Relaxed point defects in AgAlO2 (R-3m)

Each is one defect in a periodic cell, named by the atoms that it adds and removes. Nearby atoms may have rearranged, and its site needn't be the most stable one. Unless it was free, the lattice is the bulk crystal's, which may come from another functional.

One O vacancy (Ag25Al25O49), relaxed in r2SCAN:
99
Lattice="-7.1997 -4.1567 6.13 0 8.3135 6.13 0 0 -18.3901" pbc="T T T"
Ag 0 0 -17.855
Al -1.529 -0.883 -15.31
Al 0 1.766 -15.31
O -1.375 0.794 -14.478
O -2.905 -1.677 -14.354
O 0 3.354 -14.354
Ag -1.434 0.828 -12.302
Ag -2.893 -1.67 -12.249
Ag 0 3.341 -12.249
O -2.881 -1.663 -10.151
O -4.311 0.832 -10.152
O -1.441 0.832 -10.163
O -2.876 3.317 -10.152
O 0 3.327 -10.151
O -5.759 -1.632 -10.146
O -1.466 5.803 -10.146
Al -4.316 -2.492 -9.219
Al -5.752 0.03 -9.197
Al -2.876 0.002 -9.196
Al 0 0 -9.213
Al -4.321 2.495 -9.201
Al -1.44 2.489 -9.196
Al -2.902 4.966 -9.197
Al 0 4.984 -9.219
O -5.824 -3.363 -8.348
O 0 6.726 -8.348
O -4.325 -0.84 -8.241
O -1.439 -0.831 -8.248
O -5.752 1.666 -8.246
O -2.877 1.661 -8.24
O 0 1.661 -8.248
O -4.319 4.149 -8.246
O -1.435 4.165 -8.241
Ag -5.766 -3.329 -6.172
Ag 0 6.658 -6.172
Ag -4.324 -0.826 -6.132
Ag -1.44 -0.832 -6.134
Ag -5.775 1.701 -6.138
Ag -2.884 1.665 -6.126
Ag 0 1.663 -6.134
Ag -4.361 4.151 -6.138
Ag -1.446 4.158 -6.132
O -5.759 -3.325 -4.033
O -4.324 -0.839 -4.022
O -1.447 -0.835 -4.028
O -5.733 1.646 -4.016
O -2.87 1.657 -4.015
O 0 1.67 -4.028
O -4.293 4.142 -4.016
O -1.435 4.165 -4.022
O 0 6.65 -4.033
Al -5.76 -1.668 -3.066
Al -2.879 -1.662 -3.071
Al -4.298 0.809 -3.067
Al -2.85 3.317 -3.067
Al 0 3.324 -3.071
Al -1.436 5.822 -3.066
Al -1.413 0.816 -3.042
Al -5.67 3.274 -3.05
O -4.323 -2.496 -2.11
O -5.765 0.009 -2.111
O -2.881 -0.008 -2.115
O 0 0 -2.098
O -4.295 2.48 -2.094
O -1.433 2.499 -2.115
O -2.89 4.988 -2.111
O 0 4.991 -2.11
Ag -4.316 -2.492 0.005
Ag -5.753 0.001 -0.002
Ag -2.839 -0.006 -0.008
Ag -4.307 2.486 0.011
Ag -1.414 2.461 -0.008
Ag -2.878 4.982 -0.002
Ag 0 4.984 0.005
O -4.33 -2.5 2.115
O -5.764 0.008 2.108
O -2.907 -0.015 2.114
O -4.319 2.493 2.109
O -1.441 2.525 2.114
O -2.889 4.988 2.108
O 0 5 2.115
Al -2.883 1.665 3.041
Al -5.787 -3.341 3.088
Al -4.35 -0.839 3.063
Al -5.764 1.665 3.064
Al -4.324 4.159 3.064
Al -1.448 4.187 3.063
Al 0 6.682 3.088
O -5.766 -1.658 4.015
O -4.31 0.831 4.019
O -5.761 3.326 4.012
O -2.875 3.317 4.019
O -1.447 5.823 4.015
Ag -5.786 -1.695 6.122
Ag -4.322 0.825 6.128
Ag -5.759 3.325 6.126
Ag -2.876 3.33 6.128
Ag -1.424 5.858 6.122
O -5.753 3.322 8.232
